Relaxed surfaces of GaHf4C2In (P-6m2)

Miller indices refer to the conventional cell with roughly a = 3.3 Å, c = 14.4 Å. A slab's termination, or an adsorbate's site, needn't be the most stable one. Unless it was free, the lattice is the bulk crystal's, which may come from another functional.

A (0001) slab (2 C, 1 Ga, 4 Hf and 1 In atoms), relaxed in r2SCAN with the first 3 atoms held:
8
Lattice="3.2965 0 0 -1.6483 2.8549 0 0 0 26.8822" pbc="T T F"
C 0 0 11.2
Hf 1.648 0.952 12.444
Ga 0 1.903 14.68
In 1.648 0.952 7.483
Hf 0 1.903 9.964
Hf 1.648 0.952 16.914
C 0 0 18.157
Hf 0 1.903 19.402

A (10-10) slab (8 C, 4 Ga, 16 Hf and 4 In atoms), relaxed in r2SCAN with the first 16 atoms held:
32
Lattice="3.2965 0 0 0 14.3609 0 0 0 27.3712" pbc="T T F"
Hf 1.648 2.237 11.307
In 1.648 7.18 11.307
Hf 1.648 12.124 11.307
C 0 3.481 12.258
C 0 10.88 12.258
Ga 1.648 0 13.21
Hf 1.648 4.702 13.21
Hf 1.648 9.659 13.21
Hf 0 2.237 14.161
In 0 7.18 14.161
Hf 0 12.124 14.161
C 1.648 3.481 15.113
C 1.648 10.88 15.113
Ga 0 0 16.065
Hf 0 4.702 16.065
Hf 0 9.659 16.065
Ga 1.648 0 7.993
Hf 0 2.251 8.588
Hf 0 12.11 8.588
C 1.648 3.541 9.367
C 1.648 10.82 9.367
Ga 0 0 10.399
Hf 0 4.705 10.382
Hf 0 9.656 10.382
Hf 1.648 2.236 16.973
In 1.648 7.18 17.028
Hf 1.648 12.125 16.973
C 0 3.441 18.027
C 0 10.92 18.027
Hf 1.648 4.685 18.803
Hf 1.648 9.676 18.803
In 0 7.18 19.776

A (10-11) slab (8 C, 4 Ga, 16 Hf and 4 In atoms), relaxed in r2SCAN with the first 13 atoms held:
32
Lattice="3.2965 0 0 1.6483 14.6419 0 0 0 27.1171" pbc="T T F"
C 1.648 10.115 11.488
Hf 1.648 1.266 11.67
Hf 3.297 8.731 12.183
In 1.648 6.115 12.633
C 3.297 2.3 12.845
Ga 3.297 13.343 13.1
Hf 1.648 10.964 13.597
Hf 1.648 3.313 14.017
C 3.297 9.558 14.288
Hf 3.297 0.709 14.47
Hf 1.648 8.175 14.984
In 3.297 5.558 15.434
C 1.648 1.744 15.646
Ga 3.297 14.33 7.937
Hf 1.648 12.034 8.126
C 3.297 10.629 8.66
Hf 3.297 1.764 8.959
Hf 1.648 9.285 9.412
In 3.297 6.664 9.861
C 1.648 2.816 9.999
Ga 1.648 13.894 10.328
Hf 3.297 11.54 10.815
Hf 3.297 3.861 11.16
Ga 1.648 12.789 15.879
Hf 3.297 10.405 16.356
Hf 3.297 2.787 16.823
Hf 1.648 0.16 17.211
C 1.648 9.024 17.16
Hf 3.297 7.65 17.661
In 1.648 5.104 18.323
C 3.297 1.117 18.507
Hf 1.648 2.211 19.377

A (20-21) slab (16 C, 8 Ga, 32 Hf and 8 In atoms), relaxed in r2SCAN with the first 28 atoms held:
64
Lattice="3.2965 0 0 1.6483 28.8633 0 0 0 28.249" pbc="T T F"
Ga 3.297 13.914 11.761
C 1.648 24.835 11.891
In 1.648 6.675 11.998
Hf 3.297 18.593 12.226
Hf 1.648 11.594 12.487
C 3.297 2.899 12.579
Hf 3.297 23.526 12.717
Hf 1.648 16.045 12.93
Ga 3.297 28.204 13.182
C 3.297 10.262 13.311
In 1.648 20.965 13.419
Hf 1.648 4.02 13.647
Hf 1.648 25.885 13.908
C 3.297 17.189 14
Hf 1.648 8.953 14.137
Hf 3.297 1.473 14.35
Ga 1.648 13.632 14.602
C 3.297 24.553 14.731
In 3.297 6.392 14.839
Hf 1.648 18.31 15.067
Hf 3.297 11.312 15.328
C 1.648 2.616 15.42
Hf 1.648 23.243 15.558
Hf 3.297 15.763 15.77
Ga 1.648 27.922 16.023
C 1.648 9.98 16.152
In 3.297 20.683 16.259
Hf 3.297 3.737 16.488
Ga 3.297 28.725 7.986
Hf 1.648 26.437 8.362
Hf 3.297 2.031 8.809
C 3.297 25.085 9.028
Ga 1.648 14.126 9.365
C 1.648 3.229 9.722
Hf 3.297 11.834 9.77
Hf 1.648 23.814 9.901
Hf 3.297 16.312 10.197
C 1.648 10.483 10.428
Ga 1.648 28.483 10.378
In 3.297 21.245 10.608
Hf 3.297 4.29 10.84
C 1.648 17.446 11.138
Hf 3.297 26.191 11.087
Hf 3.297 9.227 11.328
Hf 1.648 1.724 11.524
Hf 3.297 25.598 16.708
C 1.648 16.905 16.82
Hf 3.297 8.652 16.969
Hf 1.648 1.195 17.147
Ga 3.297 13.347 17.417
C 1.648 24.296 17.641
In 1.648 6.1 17.694
Hf 3.297 18.058 17.906
Hf 1.648 11.021 18.122
C 3.297 2.287 18.316
Hf 3.297 22.98 18.274
Hf 1.648 15.483 18.542
C 3.297 9.722 19.049
Hf 1.648 3.445 19.213
In 1.648 20.507 19.179
Hf 1.648 8.406 19.699
C 3.297 16.557 19.742
In 3.297 5.832 20.43
Hf 1.648 17.729 20.501
